Relaxed point defects in PaGa3 (P63/mmc)

Each is one defect in a periodic cell, named by the atoms that it adds and removes. Nearby atoms may have rearranged, and its site needn't be the most stable one. Unless it was free, the lattice is the bulk crystal's, which may come from another functional.

One interstitial H atom (Ga12HPa4), relaxed in r2SCAN with the lattice free:
17
Lattice="6.2541 0.027 0.0307 3.1037 -5.4297 0.0307 -0.0455 0.0263 -9.0308" pbc="T T T"
H 4.657 -2.698 -8.947
Pa 3.168 -1.839 -7.853
Ga 7.997 -4.627 -7.796
Ga 4.483 -4.688 -7.75
Ga 6.293 -1.553 -7.75
Ga 3.11 -3.839 -5.555
Ga 1.397 -0.816 -5.571
Ga 4.872 -0.788 -5.555
Pa 6.24 -3.612 -5.541
Ga 4.488 -4.635 -3.309
Ga 7.964 -4.607 -3.294
Pa 3.12 -1.811 -3.323
Ga 6.25 -1.584 -3.309
Ga 3.067 -3.87 -1.114
Ga 1.363 -0.796 -1.068
Ga 4.877 -0.735 -1.114
Pa 6.192 -3.584 -1.012
